Relaxed structures: monolayer ZrS2 on Bi(01-12)

The learned potential PET-MAD placed the sheet on the contact. DFT then relaxed the sheet and the contact's outer planes.

The sheet on a slab of the contact (Bi48S30Zr15), relaxed in r2SCAN+rVV10:
93
Lattice="-3.6781 12.7414 0 -12.8734 -3.1853 0 0 0 26.5286" pbc="T T F"
Bi -10.391 -1.964 7.084
Bi -6.887 -1.333 7.097
Bi -3.954 -0.372 7.084
Bi -0.45 0.26 7.097
Bi -11.025 1.056 7.097
Bi -8.092 2.017 7.084
Bi -4.588 2.649 7.097
Bi -1.655 3.61 7.084
Bi -12.23 4.406 7.084
Bi -8.726 5.038 7.097
Bi -5.793 5.999 7.084
Bi -2.289 6.631 7.097
Bi -12.864 7.427 7.097
Bi -9.931 8.388 7.084
Bi -6.427 9.02 7.097
Bi -3.494 9.981 7.084
Bi -9.88 -2.259 10.223
Bi -6.947 -1.298 10.243
Bi -3.443 -0.666 10.223
Bi -0.51 0.295 10.243
Bi -11.085 1.091 10.243
Bi -7.581 1.723 10.223
Bi -4.648 2.684 10.243
Bi -1.145 3.315 10.223
Bi -11.719 4.112 10.223
Bi -8.786 5.073 10.243
Bi -5.283 5.704 10.223
Bi -2.35 6.665 10.243
Bi -12.924 7.462 10.243
Bi -9.42 8.093 10.223
Bi -6.487 9.054 10.243
Bi -2.984 9.686 10.223
Bi -10.29 -2.026 13.339
Bi -7.987 1.962 13.339
Bi -1.545 3.546 13.349
Bi -12.119 4.343 13.349
Bi -5.666 5.931 13.334
Bi -3.371 9.905 13.334
Bi -6.72 -1.429 13.397
Bi -3.85 -0.431 13.36
Bi -0.272 0.137 13.394
Bi -10.847 0.954 13.381
Bi -4.407 2.553 13.399
Bi -8.53 4.946 13.394
Bi -2.101 6.522 13.402
Bi -12.69 7.318 13.399
Bi -9.827 8.329 13.36
Bi -6.232 8.908 13.406
S -11.064 -1.04 16.636
S -7.371 -1.041 16.626
S -12.895 2.148 16.601
S -5.537 2.145 16.618
S -1.862 2.133 16.621
S -9.218 2.157 16.636
S -14.74 5.344 16.592
S -11.044 5.342 16.62
S -7.392 5.343 16.641
S -3.711 5.333 16.593
S -12.891 8.52 16.618
S -9.209 8.52 16.64
S -5.562 8.532 16.639
S -7.374 11.697 16.64
S -3.715 11.712 16.641
Zr -12.901 -2.098 18.113
Zr -9.216 -2.101 18.09
Zr -11.062 1.09 18.091
Zr -7.376 1.086 18.09
Zr -3.7 1.092 18.1
Zr -12.906 4.275 18.064
Zr -9.221 4.276 18.113
Zr -5.545 4.275 18.08
Zr -1.869 4.279 18.065
Zr -14.74 7.461 18.079
Zr -11.061 7.455 18.099
Zr -7.38 7.459 18.124
Zr -3.708 7.462 18.061
Zr -9.215 10.641 18.108
Zr -5.541 10.644 18.124
S -12.906 0.038 19.519
S -9.22 0.027 19.518
S -5.536 0.027 19.531
S -1.864 0.03 19.548
S -11.074 3.213 19.519
S -7.371 3.207 19.525
S -3.694 3.22 19.514
S -12.9 6.385 19.513
S -9.224 6.396 19.547
S -5.518 6.388 19.52
S -1.862 6.396 19.498
S -14.727 9.576 19.525
S -11.057 9.577 19.531
S -3.683 9.566 19.52
S -7.378 9.581 19.556

The sheet on a slab of the contact (Bi64S30Zr15), relaxed in r2SCAN+rVV10:
109
Lattice="-3.6781 12.7414 0 -12.8734 -3.1853 0 0 0 29.7941" pbc="T T F"
Bi -7.397 -1.038 6.881
Bi -0.961 0.555 6.881
Bi -11.535 1.351 6.881
Bi -5.099 2.944 6.881
Bi -9.237 5.333 6.881
Bi -2.8 6.925 6.881
Bi -13.374 7.722 6.881
Bi -6.938 9.314 6.881
Bi -10.331 -1.999 7.224
Bi -3.894 -0.406 7.224
Bi -8.032 1.983 7.224
Bi -1.595 3.575 7.224
Bi -12.17 4.372 7.224
Bi -5.733 5.964 7.224
Bi -9.871 8.353 7.224
Bi -3.434 9.946 7.224
Bi -6.887 -1.333 9.912
Bi -0.45 0.26 9.912
Bi -11.025 1.056 9.912
Bi -4.588 2.649 9.912
Bi -8.726 5.038 9.912
Bi -2.289 6.631 9.912
Bi -12.864 7.427 9.912
Bi -6.427 9.02 9.912
Bi -10.391 -1.964 10.236
Bi -3.954 -0.372 10.236
Bi -8.092 2.017 10.236
Bi -1.655 3.61 10.236
Bi -12.23 4.406 10.236
Bi -5.793 5.999 10.236
Bi -9.931 8.388 10.236
Bi -3.494 9.981 10.236
Bi -6.947 -1.298 13.434
Bi -0.51 0.295 13.434
Bi -11.085 1.091 13.434
Bi -4.648 2.684 13.434
Bi -8.786 5.073 13.434
Bi -2.35 6.665 13.434
Bi -12.924 7.462 13.434
Bi -6.487 9.054 13.434
Bi -9.88 -2.259 13.727
Bi -3.443 -0.666 13.727
Bi -7.581 1.723 13.727
Bi -1.145 3.315 13.727
Bi -11.719 4.112 13.727
Bi -5.283 5.704 13.727
Bi -9.42 8.093 13.727
Bi -2.984 9.686 13.727
Bi -6.646 -1.472 16.479
Bi -0.204 0.119 16.462
Bi -10.77 0.909 16.455
Bi -4.338 2.53 16.471
Bi -8.482 4.894 16.462
Bi -2.059 6.496 16.462
Bi -12.637 7.269 16.471
Bi -6.186 8.88 16.469
Bi -10.178 -2.087 16.761
Bi -3.751 -0.472 16.753
Bi -7.88 1.893 16.762
Bi -1.445 3.51 16.758
Bi -12.038 4.274 16.759
Bi -5.596 5.881 16.76
Bi -9.744 8.262 16.753
Bi -3.295 9.868 16.76
S -12.878 2.134 19.831
S -14.699 5.32 19.825
S -3.673 5.304 19.825
S -11.048 -1.062 19.859
S -7.34 -1.062 19.86
S -9.195 2.148 19.859
S -5.503 2.12 19.853
S -1.848 2.107 19.871
S -11.017 5.339 19.87
S -7.363 5.336 19.869
S -12.855 8.498 19.852
S -9.185 8.51 19.918
S -5.54 8.517 19.868
S -7.357 11.677 19.919
S -3.697 11.686 19.869
Zr -12.874 -2.116 21.338
Zr -9.189 -2.115 21.323
Zr -11.038 1.073 21.296
Zr -7.353 1.065 21.323
Zr -5.515 4.247 21.307
Zr -12.868 4.255 21.316
Zr -9.195 4.257 21.336
Zr -1.836 4.252 21.316
Zr -14.703 7.444 21.306
Zr -3.669 7.436 21.277
Zr -3.676 1.067 21.362
Zr -11.03 7.441 21.361
Zr -7.347 7.437 21.373
Zr -9.192 10.625 21.372
Zr -5.509 10.621 21.373
S -9.205 0.014 22.74
S -5.485 6.37 22.747
S -1.841 6.381 22.734
S -3.653 9.542 22.747
S -12.875 0.021 22.753
S -5.531 0.022 22.789
S -1.832 0.014 22.794
S -11.046 3.19 22.753
S -7.347 3.193 22.75
S -3.677 3.21 22.761
S -12.886 6.37 22.76
S -9.197 6.371 22.793
S -14.707 9.557 22.751
S -11.053 9.57 22.788
S -7.35 9.561 22.808
